Relaxed crystal structures

In2Se3 (P61), relaxed in HSE06+D3:
{"group": "P6_1", "cell": {"a": 7.085, "c": 19.022}, "sites": [["In", "6a", 0.0152, 0.3162, 0], ["In", "6a", 0.0192, 0.6769, 0.1402], ["Se", "6a", 0.0246, 0.6587, 0.3495], ["Se", "6a", 0.0528, 0.7038, 0.0028], ["Se", "6a", 0.0802, 0.3505, 0.1478]]}

Tl4In2Se5 (P31m), relaxed in HSE06+D3:
{"group": "P31m", "cell": {"a": 7.202, "c": 7.428}, "sites": [["Tl", "1a", 0, 0, 0.28], ["Tl", "3c", 0.7189, 0, 0.7072], ["In", "2b", "1/3", "2/3", 0.1868], ["Se", "2b", "1/3", "2/3", 0.5249], ["Se", "3c", 0.3457, 0, 0.0393]]}

Tl4In2Se5 (P4132), relaxed in HSE06+D3:
{"group": "P4_132", "cell": {"a": 11.331}, "sites": [["Tl", "12d", 0.125, 0.1853, 0.4353], ["Tl", "4b", 0.875, 0.875, 0.875], ["In", "8c", 0.0656, 0.0656, 0.0656], ["Se", "8c", 0.1948, 0.1948, 0.1948], ["Se", "12d", 0.125, 0.8432, 0.0932]]}

Tl2In2Se3 (P-62m), relaxed in HSE06+D3:
{"group": "P-62m", "cell": {"a": 7.112, "c": 9.438}, "sites": [["Tl", "1a", 0, 0, 0], ["Tl", "3g", 0.3268, 0, 0.5], ["In", "4h", "1/3", "2/3", 0.1458], ["Se", "6i", 0.6676, 0, 0.2634]]}

Tl2In2Se3 (P21/c), relaxed in HSE06+D3:
{"group": "P2_1/c", "cell": {"a": 10.398, "b": 6.789, "c": 12.623, "beta": 116.01}, "sites": [["Tl", "4e", 0.0891, 0.2012, 0.0835], ["Tl", "4e", 0.392, 0.2023, 0.4347], ["In", "4e", 0.1615, 0.714, 0.7899], ["In", "4e", 0.3549, 0.7273, 0.6937], ["Se", "4e", 0.0538, 0.0772, 0.3596], ["Se", "4e", 0.287, 0.5818, 0.4843], ["Se", "4e", 0.3834, 0.1093, 0.6813]]}

CsTl3In4Se6 (C2/m), relaxed in HSE06+D3:
{"group": "C2/m", "cell": {"a": 7.357, "b": 12.494, "c": 9.653, "beta": 103.75}, "sites": [["Tl", "2a", 0, 0, 0], ["Cs", "2d", 0, 0.5, 0.5], ["Tl", "4g", 0, 0.3492, 0], ["In", "8j", 0.0461, 0.1718, 0.6483], ["Se", "4i", 0.2326, 0, 0.754], ["Se", "8j", 0.2313, 0.1749, 0.2218]]}

Tl8In6Se11 (Cm), relaxed in HSE06+D3:
{"group": "Cm", "cell": {"a": 7.316, "b": 12.025, "c": 16.79, "beta": 94.54}, "sites": [["Tl", "2a", 0.037, 0, 0.1108], ["Tl", "2a", 0.4811, 0, 0.2363], ["Tl", "4b", 1.0882, 0.1472, 0.295], ["Tl", "2a", 0.3304, 0, 0.5601], ["Tl", "2a", 0.711, 0, 0.8424], ["Tl", "4b", 0.2174, 0.1449, 0.8461], ["In", "4b", 0.1017, 0.3251, 0.0456], ["In", "4b", 0.2945, 0.3224, 0.4849], ["In", "4b", 0.3204, 0.3237, 0.6496], ["Se", "2a", 0.407, 0, 0.0098], ["Se", "4b", 0.9075, 0.1699, -0.0288], ["Se", "4b", 0.2365, 0.3225, 0.1881], ["Se", "2a", 0.968, 0, 0.4441], ["Se", "4b", 0.4664, 0.165, 0.4119], ["Se", "2a", 0.9988, 0, 0.7054], ["Se", "4b", 0.5245, 0.1734, 0.7283]]}

Tl4In2TeSe4 (Cmc21), relaxed in HSE06+D3:
{"group": "Cmc2_1", "cell": {"a": 12.062, "b": 7.47, "c": 14.818}, "sites": [["Tl", "4a", 0, 0.8434, 0.13], ["Tl", "4a", 0, 0.2882, 0.2613], ["Tl", "8b", 0.1449, 0.8801, 0.336], ["In", "8b", 0.3125, 0.9575, 0.0567], ["Te", "4a", 0, 0.249, 0.0293], ["Se", "8b", 0.1654, 0.765, 0.9721], ["Se", "8b", 0.3157, 0.0516, 0.2213]]}

Tl4In2Se5 (Pna21), relaxed in HSE06+D3:
{"group": "Pna2_1", "cell": {"a": 6.9, "b": 12.253, "c": 14.751}, "sites": [["Tl", "4a", 0.0578, 0.058, 0], ["Tl", "4a", 0.1065, 0.8139, 0.2808], ["Tl", "4a", 0.1639, 0.1097, 0.3424], ["Tl", "4a", 0.2002, 0.545, 0.2965], ["In", "4a", 0.0004, 0.6612, 0.0397], ["In", "4a", 0.0478, 0.3411, 0.0941], ["Se", "4a", 0.0929, 0.3443, 0.3738], ["Se", "4a", 0.0913, 0.349, 0.923], ["Se", "4a", 0.1088, 0.8313, 0.6639], ["Se", "4a", 0.1348, 0.4859, 0.6513], ["Se", "4a", 0.1372, 0.1494, 0.5846]]}

Tl4In2Se5 (P21/c), relaxed in HSE06+D3:
{"group": "P2_1/c", "cell": {"a": 19.363, "b": 7.982, "c": 7.873, "beta": 91.17}, "sites": [["Tl", "4e", 0.0547, 0.1028, 0.3767], ["Tl", "4e", 0.0769, 0.5613, 0.4168], ["Tl", "4e", 0.2426, 0.0209, 0.9901], ["Tl", "4e", 0.4133, 0.4993, 0.498], ["In", "4e", 0.2342, 0.5142, 0.989], ["In", "4e", 0.412, 0.5041, 0.999], ["Se", "4e", 0.1481, 0.1711, 0.6555], ["Se", "4e", 0.1507, 0.66, 0.7756], ["Se", "4e", 0.3232, 0.169, 0.3213], ["Se", "4e", 0.3246, 0.6801, 0.1686], ["Se", "4e", 0.4998, 0.175, 0.6763]]}
